Relaxed structures: P63mc ZnO(11-20) on R-3 CaPtF6(01-12)

1 cell of ZnO(11-20) on 1 of CaPtF6(01-12), with [0001] along [2-1-10]; the film is strained by +3.2% and −2.6% in the plane and −0.6% along its normal. The learned potential PET-MAD placed the film on the substrate, for up to three pairs of terminations. DFT then relaxed up to 6 Å on each side of the interface, with the rest of the substrate held and the rest of the film rigid, and the same atoms of each slab alone.

The interface (5 Ca, 30 F, 28 O, 5 Pt and 28 Zn atoms), relaxed in r2SCAN+rVV10:
96
Lattice="5.0675 0 0 0 5.7775 0 0 0 53.76" pbc="T T F"
F 3.464 0.218 6.762
F 1.065 0.809 7.831
F 1.885 3.914 7.78
Pt 2.625 5.602 8.426
Ca 0.141 2.684 8.555
F 4.182 4.605 9.008
F 3.348 1.51 9.07
F 1.783 5.184 10.166
F 0.885 2.327 10.588
F 3.521 2.965 11.621
F 4.359 0.303 11.661
Pt 0 1.999 12.287
Ca 2.534 4.888 12.287
F 1.564 1.044 12.947
F 0.708 3.704 12.906
F 4.212 1.666 14.005
F 3.389 4.555 14.355
F 0.97 5.176 15.412
F 1.825 2.516 15.453
Ca 0 1.333 16.072
Pt 2.534 4.221 16.072
F 3.242 0.149 16.69
F 4.098 3.267 16.731
F 1.678 3.888 17.789
F 0.856 1 18.139
F 3.504 1.621 19.197
F 4.359 4.739 19.237
Pt 0 0.661 19.849
Ca 2.538 3.551 19.821
F 0.705 2.371 20.436
F 1.563 5.474 20.462
F 4.241 0.325 21.578
F 3.278 3.287 21.943
F 1.642 1.142 22.759
F 0.724 3.808 22.869
Pt 2.249 2.802 23.5
Ca 5.01 5.738 23.756
F 3.757 1.767 24.147
F 2.897 4.582 24.142
F 1.121 2.156 24.972
O 0.467 5.066 25.947
Zn 4.988 3.214 26.331
Zn 2.335 4.878 26.337
O 3.127 3.198 26.433
Zn 4.995 0.202 27.657
O 3.027 0.207 27.756
O 0.51 2.067 27.793
Zn 2.479 2.079 27.813
O 0.486 4.959 29.281
O 3.024 3.075 29.446
Zn 4.99 3.06 29.396
Zn 2.472 4.947 29.363
Zn 5.006 0.139 30.935
O 3.026 0.157 30.965
O 0.483 2.032 30.974
Zn 2.457 2.035 30.993
Zn 4.994 3.042 32.568
O 3.018 3.051 32.568
O 0.483 4.934 32.569
Zn 2.459 4.942 32.568
O 3.018 0.162 34.174
Zn 4.994 0.153 34.175
O 0.483 2.045 34.175
Zn 2.459 2.054 34.175
Zn 4.994 3.042 35.782
O 3.018 3.051 35.781
O 0.483 4.934 35.782
Zn 2.459 4.942 35.782
O 3.018 0.162 37.388
Zn 4.994 0.153 37.389
O 0.483 2.045 37.389
Zn 2.459 2.054 37.388
Zn 4.994 3.042 38.995
O 3.018 3.051 38.995
O 0.483 4.934 38.996
Zn 2.459 4.942 38.995
O 3.018 0.162 40.602
Zn 4.994 0.153 40.602
O 0.483 2.045 40.603
Zn 2.459 2.054 40.602
Zn 4.994 3.042 42.209
O 3.018 3.051 42.208
O 0.483 4.934 42.209
Zn 2.459 4.942 42.209
O 3.007 0.151 43.82
Zn 4.986 0.169 43.786
Zn 2.452 2.038 43.787
O 0.473 2.059 43.821
O 3.019 3.036 45.407
O 0.486 4.954 45.409
Zn 4.992 3.078 45.465
Zn 2.458 4.911 45.467
Zn 4.874 0.374 46.767
Zn 2.338 1.841 46.768
O 3.039 0.128 47.018
O 0.505 2.089 47.02

The strained slab of P63mc ZnO(11-20) alone (28 O and 28 Zn atoms), relaxed in r2SCAN+rVV10:
56
Lattice="5.0675 0 0 0 5.7775 0 0 0 34.56" pbc="T T F"
O 3.015 2.985 6.85
O 0.48 4.947 6.848
Zn 4.849 3.231 7.103
Zn 2.313 4.698 7.101
Zn 4.966 0.157 8.403
Zn 2.432 1.992 8.4
O 2.994 0.117 8.462
O 0.46 2.033 8.462
O 2.98 3.011 10.045
O 0.446 4.914 10.045
Zn 4.96 3.025 10.085
Zn 2.426 4.899 10.084
O 2.987 0.136 11.665
Zn 4.966 0.123 11.654
O 0.453 2.01 11.665
Zn 2.432 2.021 11.652
O 2.985 3.019 13.259
Zn 4.961 3.01 13.26
O 0.45 4.902 13.26
Zn 2.427 4.911 13.259
O 2.985 0.131 14.866
Zn 4.961 0.121 14.867
O 0.45 2.013 14.867
Zn 2.427 2.022 14.866
O 2.985 3.019 16.473
Zn 4.961 3.01 16.473
O 0.45 4.902 16.474
Zn 2.427 4.911 16.473
O 2.985 0.131 18.08
Zn 4.961 0.121 18.08
O 0.45 2.013 18.081
Zn 2.427 2.022 18.08
O 2.985 3.019 19.686
Zn 4.961 3.01 19.687
O 0.45 4.902 19.687
Zn 2.427 4.911 19.687
O 2.985 0.131 21.293
Zn 4.961 0.121 21.294
O 0.45 2.013 21.294
Zn 2.427 2.022 21.294
O 2.985 3.019 22.9
Zn 4.961 3.01 22.901
O 0.45 4.902 22.901
Zn 2.427 4.911 22.9
O 2.974 0.119 24.512
Zn 4.953 0.138 24.478
O 0.44 2.027 24.513
Zn 2.42 2.007 24.478
O 2.987 3.005 26.099
O 0.454 4.923 26.1
Zn 4.96 3.046 26.157
Zn 2.426 4.88 26.158
Zn 4.841 0.342 27.459
Zn 2.305 1.809 27.46
O 3.006 0.096 27.71
O 0.472 2.057 27.712
